Relaxed structures: F-43m ZnTe(100) on Fm-3m HgF2(100)

4 cells of ZnTe(100) on 5 of HgF2(100), with [011] along [01-3]; the film is strained by +1.8% and +1.8% in the plane and −2.0% along its normal. The learned potential PET-MAD placed the film on the substrate, for up to three pairs of terminations. DFT then relaxed up to 6 Å on each side of the interface, with the rest of the substrate held and the rest of the film rigid, and the same atoms of each slab alone.

The interface (80 F, 40 Hg, 24 Te and 24 Zn atoms), relaxed in r2SCAN+rVV10:
168
Lattice="3.9174 7.8347 0 -7.8347 3.9174 0 0 0 53.76" pbc="T T F"
F -5.895 4.426 6.656
F -1.977 4.426 6.656
F 1.94 4.427 6.656
F -1.977 8.344 6.656
F 1.94 8.344 6.656
Hg -1.966 2.237 7.782
Hg -5.883 6.154 7.782
Hg -1.966 6.154 7.782
Hg 1.951 6.154 7.782
Hg -1.966 10.071 7.782
F -0.007 1.932 9.206
F -3.925 5.849 9.206
F -0.007 5.849 9.206
F -3.925 9.766 9.206
F -0.007 9.766 9.206
F -5.882 3.822 9.254
F -1.964 3.822 9.254
F -5.882 7.74 9.254
F -1.964 7.74 9.254
F 1.953 7.74 9.254
Hg -3.919 3.913 10.607
Hg -0.002 3.914 10.607
Hg -3.919 7.831 10.607
Hg -0.002 7.831 10.607
Hg 3.916 7.831 10.607
F -3.917 1.959 11.989
F 0 1.959 11.989
F -5.876 3.917 11.989
F -1.959 3.917 11.989
F 1.959 3.917 11.989
F -3.917 5.876 11.989
F 0 5.876 11.989
F -1.959 7.835 11.989
F 1.959 7.835 11.989
F -3.917 9.793 11.989
Hg -1.959 1.959 13.374
Hg -5.876 5.876 13.374
Hg -1.959 5.876 13.374
Hg 1.959 5.876 13.374
Hg -1.959 9.793 13.374
F -3.917 1.959 14.759
F 0 1.959 14.759
F -5.876 3.917 14.759
F -1.959 3.917 14.759
F 1.959 3.917 14.759
F -3.917 5.876 14.759
F 0 5.876 14.759
F -1.959 7.835 14.759
F 1.959 7.835 14.759
F -3.917 9.793 14.759
Hg 0 0 16.144
Hg -3.917 3.917 16.144
Hg 0 3.917 16.144
Hg -3.917 7.835 16.144
Hg 0 7.835 16.144
F -3.917 1.959 17.529
F 0 1.959 17.529
F -5.876 3.917 17.529
F -1.959 3.917 17.529
F 1.959 3.917 17.529
F -3.917 5.876 17.529
F 0 5.876 17.529
F -1.959 7.835 17.529
F 1.959 7.835 17.529
F -3.917 9.793 17.529
Hg -1.959 1.959 18.914
Hg -5.876 5.876 18.914
Hg -1.959 5.876 18.914
Hg 1.959 5.876 18.914
Hg -1.959 9.793 18.914
F -3.917 1.959 20.299
F 0 1.959 20.299
F -5.876 3.917 20.299
F -1.959 3.917 20.299
F 1.959 3.917 20.299
F -3.917 5.876 20.299
F 0 5.876 20.299
F -1.959 7.835 20.299
F 1.959 7.835 20.299
F -3.917 9.793 20.299
Hg 0 0 21.684
Hg -3.917 3.917 21.684
Hg 0 3.917 21.684
Hg -3.917 7.835 21.684
Hg 0 7.835 21.684
F 1.96 3.952 23.021
F -3.894 5.862 22.976
F 1.966 7.847 22.967
F 0.053 1.939 23.132
F -1.955 3.844 23.097
F -0.039 5.87 23.057
F -1.986 7.852 23.097
F -3.917 9.813 23.134
F -0.027 9.775 23.118
F -5.874 3.892 23.161
Hg -1.914 1.99 24.439
Hg -5.875 5.856 24.428
Hg -1.929 5.891 24.435
Hg 1.986 5.91 24.414
Hg -2.004 9.758 24.494
F -3.929 5.747 25.611
F 2.052 7.932 25.625
F -5.827 7.809 25.699
F 0.111 6.008 25.768
F -3.939 2.15 25.882
F -1.839 3.973 25.862
F -1.797 7.842 25.907
F -6.085 3.841 26.041
F -3.893 9.594 26.04
F 0.075 2.109 26.084
Hg 0.116 4.069 27.144
Hg -3.878 3.828 27.209
Hg -4.036 7.647 27.242
Hg -0.033 7.933 27.297
Hg -3.946 11.68 27.282
F 1.962 4.926 28.341
F -0.479 5.845 28.511
F -2.139 8.473 28.582
Te -3.632 5.644 29.036
Te 2.002 8.168 29.051
F 0.009 3.648 29.706
Zn 0.89 5.515 29.913
F -2.153 10.54 30.102
Zn -2.542 8.652 30.437
Zn -1.13 2.377 30.569
Zn -5.175 4.309 30.646
Te -0.876 7.068 31.712
Te -4.914 9.002 31.679
Te -3.099 3.264 31.981
Te -7.083 5.24 32.066
Zn -1.987 5.277 33.324
Zn -0.09 8.991 33.342
Zn -4.064 10.927 33.322
Zn -5.891 7.209 33.354
Te -0.067 4.196 34.836
Te -3.984 6.155 34.836
Te 1.892 8.114 34.836
Te -2.025 10.072 34.836
Zn -1.046 2.238 36.327
Zn -4.963 4.196 36.327
Zn 0.913 6.155 36.327
Zn -3.005 8.114 36.327
Te -3.005 3.217 37.817
Te -6.922 5.176 37.817
Te -1.046 7.134 37.817
Te -4.963 9.093 37.817
Zn -2.025 5.176 39.308
Zn -5.943 7.134 39.308
Zn -0.067 9.093 39.308
Zn -3.984 11.052 39.308
Te -0.067 4.196 40.798
Te -3.984 6.155 40.798
Te 1.892 8.114 40.798
Te -2.025 10.072 40.798
Zn -1.055 2.215 42.281
Zn -4.953 4.217 42.28
Zn 0.923 6.176 42.28
Zn -3.013 8.091 42.281
Te -3.004 3.219 43.789
Te -6.92 5.179 43.791
Te -1.044 7.138 43.791
Te -4.963 9.095 43.789
Zn 1.365 3.485 45.143
Zn -1.487 4.908 45.144
Zn -0.594 9.361 45.143
Zn -3.446 10.784 45.144
Te -0.055 4.209 47.056
Te -2.013 10.085 47.056

The strained slab of F-43m ZnTe(100) alone (24 Te and 24 Zn atoms), relaxed in r2SCAN+rVV10:
48
Lattice="3.9174 7.8347 0 -7.8347 3.9174 0 0 0 32" pbc="T T F"
Te -3.97 6.141 6.744
Te 1.906 8.099 6.745
Zn -1.292 1.686 8.652
Zn -4.676 4.714 8.653
Zn 1.2 6.672 8.653
Zn -3.251 7.562 8.653
Te -2.984 3.2 10.021
Te -6.902 5.158 10.022
Te -1.026 7.117 10.023
Te -4.943 9.076 10.022
Zn -1.983 5.146 11.53
Zn -5.939 7.126 11.53
Zn -0.063 9.084 11.53
Zn -3.941 11.023 11.53
Te -0.043 4.178 13.019
Te -3.96 6.136 13.019
Te 1.916 8.095 13.019
Te -2.002 10.054 13.019
Zn -1.022 2.219 14.509
Zn -4.94 4.178 14.509
Zn 0.936 6.137 14.509
Zn -2.981 8.095 14.509
Te -2.981 3.199 16
Te -6.898 5.157 16
Te -1.022 7.116 16
Te -4.94 9.075 16
Zn -2.002 5.157 17.491
Zn -5.919 7.116 17.491
Zn -0.043 9.075 17.491
Zn -3.96 11.033 17.491
Te -0.043 4.178 18.981
Te -3.96 6.136 18.981
Te 1.916 8.095 18.981
Te -2.002 10.054 18.981
Zn -1.031 2.197 20.464
Zn -4.929 4.199 20.463
Zn 0.947 6.158 20.463
Zn -2.99 8.073 20.464
Te -2.98 3.201 21.971
Te -6.896 5.161 21.974
Te -1.02 7.12 21.974
Te -4.939 9.077 21.971
Zn 1.389 3.467 23.326
Zn -1.463 4.89 23.326
Zn -0.57 9.343 23.326
Zn -3.422 10.766 23.326
Te -0.031 4.191 25.239
Te -1.99 10.067 25.239

The interface (80 F, 40 Hg, 24 Te and 24 Zn atoms), relaxed in r2SCAN+rVV10:
168
Lattice="3.9174 7.8347 0 -7.8347 3.9174 0 0 0 51.84" pbc="T T F"
F -5.895 4.426 6.669
F -1.977 4.426 6.669
F 1.94 4.427 6.669
F -1.977 8.344 6.669
F 1.94 8.344 6.669
Hg -1.966 2.237 7.796
Hg -5.883 6.154 7.796
Hg -1.966 6.154 7.796
Hg 1.951 6.154 7.796
Hg -1.966 10.071 7.796
F -0.007 1.932 9.22
F -3.925 5.849 9.22
F -0.007 5.849 9.22
F -3.925 9.766 9.22
F -0.007 9.766 9.22
F -5.882 3.822 9.268
F -1.964 3.822 9.268
F -5.882 7.74 9.268
F -1.964 7.74 9.268
F 1.953 7.74 9.268
Hg -3.919 3.913 10.621
Hg -0.002 3.914 10.621
Hg -3.919 7.831 10.621
Hg -0.002 7.831 10.621
Hg 3.916 7.831 10.621
F -3.917 1.959 12.002
F 0 1.959 12.002
F -5.876 3.917 12.002
F -1.959 3.917 12.002
F 1.959 3.917 12.002
F -3.917 5.876 12.002
F 0 5.876 12.002
F -1.959 7.835 12.002
F 1.959 7.835 12.002
F -3.917 9.793 12.002
Hg -1.959 1.959 13.387
Hg -5.876 5.876 13.387
Hg -1.959 5.876 13.387
Hg 1.959 5.876 13.387
Hg -1.959 9.793 13.387
F -3.917 1.959 14.773
F 0 1.959 14.773
F -5.876 3.917 14.773
F -1.959 3.917 14.773
F 1.959 3.917 14.773
F -3.917 5.876 14.773
F 0 5.876 14.773
F -1.959 7.835 14.773
F 1.959 7.835 14.773
F -3.917 9.793 14.773
Hg 0 0 16.157
Hg -3.917 3.917 16.157
Hg 0 3.917 16.157
Hg -3.917 7.835 16.157
Hg 0 7.835 16.157
F -3.917 1.959 17.543
F 0 1.959 17.543
F -5.876 3.917 17.543
F -1.959 3.917 17.543
F 1.959 3.917 17.543
F -3.917 5.876 17.543
F 0 5.876 17.543
F -1.959 7.835 17.543
F 1.959 7.835 17.543
F -3.917 9.793 17.543
Hg -1.959 1.959 18.927
Hg -5.876 5.876 18.927
Hg -1.959 5.876 18.927
Hg 1.959 5.876 18.927
Hg -1.959 9.793 18.927
F -3.917 1.959 20.312
F 0 1.959 20.312
F -5.876 3.917 20.312
F -1.959 3.917 20.312
F 1.959 3.917 20.312
F -3.917 5.876 20.312
F 0 5.876 20.312
F -1.959 7.835 20.312
F 1.959 7.835 20.312
F -3.917 9.793 20.312
Hg 0 0 21.698
Hg -3.917 3.917 21.698
Hg 0 3.917 21.698
Hg -3.917 7.835 21.698
Hg 0 7.835 21.698
F 1.951 7.816 22.936
F -5.875 7.75 23.031
F 0.008 1.956 23.052
F -5.895 3.892 23.113
F -1.958 3.926 23.077
F -3.922 5.849 23.101
F -1.945 7.775 23.086
F -3.898 9.737 23.118
F -0.032 9.794 23.076
F -0.01 5.83 23.194
Hg -1.999 1.926 24.363
Hg 1.978 5.608 24.441
Hg -5.867 5.79 24.498
Hg -1.963 5.777 24.533
Hg -1.98 9.675 24.491
F 1.906 7.601 25.445
F -0.093 2.008 25.729
F -5.73 7.678 25.838
F -0.045 9.724 25.819
F -5.898 3.788 25.871
F -2.116 3.783 25.888
F -3.912 5.721 25.899
F -1.925 7.643 25.886
F -3.882 9.624 25.973
F 0.061 5.48 26.114
Hg 3.788 7.82 26.872
Hg 0.179 7.614 26.96
Hg -3.955 3.774 27.31
Hg -3.993 7.553 27.338
Hg -0.368 3.664 27.526
F -6.016 5.882 27.83
F 1.985 8.776 27.782
F -1.979 5.637 28.128
F -0.895 8.727 28.559
F -3.454 11.096 28.937
Zn -6.514 4.965 29.427
Zn -1.332 6.954 29.379
Te 1.057 6.105 29.773
Te -0.772 2.4 29.964
Te -4.288 3.78 29.975
Te -3.591 8.11 29.951
Zn -1.999 9.901 31.198
Zn 1.954 8.042 31.262
Zn -3.869 5.973 31.41
Zn 0.188 4.297 31.458
Te 0.006 9.01 32.825
Te -3.87 11.009 32.8
Te -1.874 5.116 32.922
Te -5.794 7.031 32.934
Zn -2.885 3.143 34.368
Zn -6.803 5.101 34.368
Zn -0.926 7.06 34.368
Zn -4.844 9.019 34.368
Te -0.926 2.163 35.858
Te -4.844 4.122 35.858
Te 1.032 6.081 35.858
Te -2.885 8.039 35.858
Zn 0.053 4.122 37.349
Zn -3.865 6.081 37.349
Zn 2.012 8.039 37.349
Zn -1.906 9.998 37.349
Te -1.906 5.101 38.839
Te -5.823 7.06 38.839
Te 0.053 9.019 38.839
Te -3.865 10.977 38.839
Zn -2.885 3.143 40.33
Zn -6.803 5.101 40.33
Zn -0.926 7.06 40.33
Zn -4.844 9.019 40.33
Te -0.936 2.172 41.821
Te -4.832 4.119 41.82
Te 1.044 6.078 41.82
Te -2.895 8.048 41.821
Zn 0.054 4.125 43.331
Zn -3.865 6.084 43.329
Zn 2.011 8.042 43.329
Zn -1.905 10.002 43.331
Zn -2.88 3.151 44.938
Te -1.791 5.337 44.892
Te -5.933 6.844 44.894
Te -0.057 8.803 44.894
Zn -4.839 9.027 44.938
Te -3.75 11.213 44.892

The strained slab of F-43m ZnTe(100) alone (24 Te and 24 Zn atoms), relaxed in r2SCAN+rVV10:
48
Lattice="3.9174 7.8347 0 -7.8347 3.9174 0 0 0 28.8" pbc="T T F"
Zn -6.886 4.68 6.796
Zn -1.01 6.64 6.793
Te -1.241 1.86 6.853
Te -4.695 3.587 6.853
Te 1.181 5.546 6.851
Te -3.199 7.736 6.851
Zn -0.028 3.702 8.41
Zn -3.946 5.661 8.409
Zn 1.93 7.619 8.409
Zn -1.987 9.578 8.41
Te -1.981 4.693 9.927
Te -5.91 6.628 9.928
Te -0.034 8.586 9.928
Te -3.94 10.569 9.927
Zn -2.964 2.721 11.417
Zn -6.881 4.679 11.417
Zn -1.005 6.638 11.417
Zn -4.922 8.597 11.417
Te -1.005 1.741 12.908
Te -4.922 3.7 12.908
Te 0.954 5.659 12.908
Te -2.964 7.617 12.908
Zn -0.026 3.7 14.398
Zn -3.943 5.659 14.398
Zn 1.933 7.617 14.398
Zn -1.984 9.576 14.398
Te -1.984 4.679 15.889
Te -5.902 6.638 15.889
Te -0.026 8.597 15.889
Te -3.943 10.556 15.889
Zn -2.964 2.721 17.379
Zn -6.881 4.679 17.379
Zn -1.005 6.638 17.379
Zn -4.922 8.597 17.379
Te -1.015 1.75 18.87
Te -4.911 3.697 18.87
Te 0.965 5.656 18.87
Te -2.974 7.626 18.87
Zn -0.024 3.704 20.381
Zn -3.943 5.662 20.379
Zn 1.933 7.62 20.379
Zn -1.983 9.58 20.381
Te -1.869 4.915 21.941
Te -6.011 6.422 21.944
Te -0.135 8.381 21.944
Te -3.828 10.791 21.941
Zn -2.958 2.73 21.988
Zn -4.917 8.606 21.988
